Relaxed surfaces of InSb2Al2Bi (P3m1)

Miller indices refer to the conventional cell with roughly a = 4.5 Å, c = 11.1 Å. A slab's termination, or an adsorbate's site, needn't be the most stable one. Unless it was free, the lattice is the bulk crystal's, which may come from another functional.

A (11-20) slab (10 Al, 5 Bi, 5 In and 10 Sb atoms), relaxed in r2SCAN+rVV10:
30
Lattice="7.7596 0 0 0 10.9846 0 0 0 23.4201" pbc="T T F"
Sb 5.057 9.986 6.803
Bi 2.501 6.424 6.926
Sb 7.729 2.891 7.109
In 7.451 0.151 7.68
Al 4.878 7.509 7.734
Al 2.312 3.879 7.884
In 4.026 10.847 9.317
Al 6.6 3.561 9.446
Al 1.45 7.171 9.375
Sb 1.41 9.839 9.44
Sb 4.032 2.7 9.521
Bi 6.588 6.321 9.478
Sb 0.096 2.753 11.71
Al 2.696 3.537 11.71
Bi 2.675 6.308 11.71
Al 5.275 7.249 11.71
Sb 5.239 9.914 11.71
In 0.117 10.89 11.71
Sb 4.032 2.7 13.899
Bi 6.588 6.321 13.942
Al 6.6 3.561 13.974
Al 1.45 7.171 14.045
Sb 1.41 9.839 13.98
In 4.026 10.847 14.103
Al 2.312 3.879 15.536
In 7.451 0.151 15.74
Al 4.878 7.509 15.686
Sb 7.729 2.891 16.311
Bi 2.501 6.424 16.494
Sb 5.057 9.986 16.617

A (01-14) slab (10 Al, 5 Bi, 5 In and 10 Sb atoms), relaxed in r2SCAN+rVV10 with the first 6 atoms held:
30
Lattice="4.48 0 0 0 19.0134 0 0 0 23.5813" pbc="T T F"
Sb 0 7.959 11.713
In 2.24 3.161 11.776
Al 2.24 9.487 11.793
Bi 0 14.24 11.793
Al 2.24 15.824 11.794
Sb 0 1.511 11.868
Bi 0 7.686 7.02
Sb 0 13.766 6.994
Sb 0 1.623 7.124
In 2.24 15.203 7.793
Al 2.24 2.828 7.941
Al 2.24 9.013 7.853
In 0 0.013 9.461
Sb 2.24 4.921 9.546
Al 0 6.432 9.49
Al 0 12.707 9.457
Bi 2.24 11.108 9.574
Sb 2.24 17.333 9.588
Sb 2.24 11.134 13.908
Al 0 12.637 14.046
Bi 2.24 17.473 14.017
Al 0 0.072 14.138
Sb 2.24 4.755 14.108
In 0 6.454 14.152
Al 2.24 15.264 15.596
Al 2.24 2.689 15.729
In 2.24 9.116 15.842
Sb 0 14.007 16.347
Bi 0 1.369 16.577
Sb 0 7.721 16.707

A (01-13) slab (10 Al, 5 Bi, 5 In and 10 Sb atoms), relaxed in r2SCAN+rVV10 with the first 10 atoms held:
30
Lattice="4.48 0 0 -2.24 16.0043 0 0 0 27.0426" pbc="T T F"
Bi 0 8.139 11.601
Al 2.24 9.707 11.824
Sb 0 14.351 12.556
In 2.24 15.997 12.696
Sb 2.24 4.753 13.305
Al 0 6.254 13.598
Bi 2.24 10.961 14.264
Al 0 12.529 14.487
Sb 0 1.168 15.219
In 2.24 2.815 15.359
Sb 0 8.282 6.904
In 2.24 9.57 7.851
Sb 0 15.168 7.9
Bi 2.24 5.163 8.677
Al 0 0.234 8.895
Al 0 6.708 9.122
Sb 2.24 11.519 9.871
In 0 13.206 9.943
Sb 0 2.069 10.796
Al 2.24 3.579 10.846
Sb 0 7.694 15.897
Al 2.24 9.164 16.326
Bi 0 13.826 16.936
Al 2.24 15.401 17.228
In 0 5.559 17.632
Sb 2.24 4.001 18.056
Al 0 11.461 18.26
Sb 2.24 10.101 18.83
Al 2.24 1.671 19.287
Bi 0 0.27 19.88

A (11-22) slab (10 Al, 5 Bi, 5 In and 10 Sb atoms), relaxed in r2SCAN+rVV10 with the first 12 atoms held:
30
Lattice="7.7596 0 0 0 11.8631 0 0 0 24.4926" pbc="T T F"
Al 2.587 1.67 10.341
Sb 1.293 8.364 10.652
In 3.88 9.316 11.04
Bi 2.587 4.213 11.378
Al 5.173 5.059 11.723
Sb 3.88 0.067 12.107
Al 6.466 0.824 12.415
Sb 5.173 7.518 12.726
In 0 8.47 13.114
Bi 6.466 3.367 13.452
Al 1.293 4.213 13.798
Sb 0 11.084 14.181
Bi 2.78 5.06 7.208
Sb 3.61 2.214 7.868
Al 4.74 6.656 8.241
Sb 4.725 9.318 8.245
Al 5.963 2.589 8.939
In 7.195 9.977 9.32
Bi 6.677 5.154 9.357
Al 1.553 5.903 9.565
Sb 7.709 0.85 10.008
Al 2.628 0.102 14.525
Sb 1.232 6.643 14.84
In 3.801 7.657 15.299
Al 4.672 3.814 15.495
Bi 2.298 2.542 15.778
Al 6.118 9.984 15.952
Sb 3.592 10.3 16.395
In 6.905 7.439 16.538
Sb 4.808 5.769 17.252
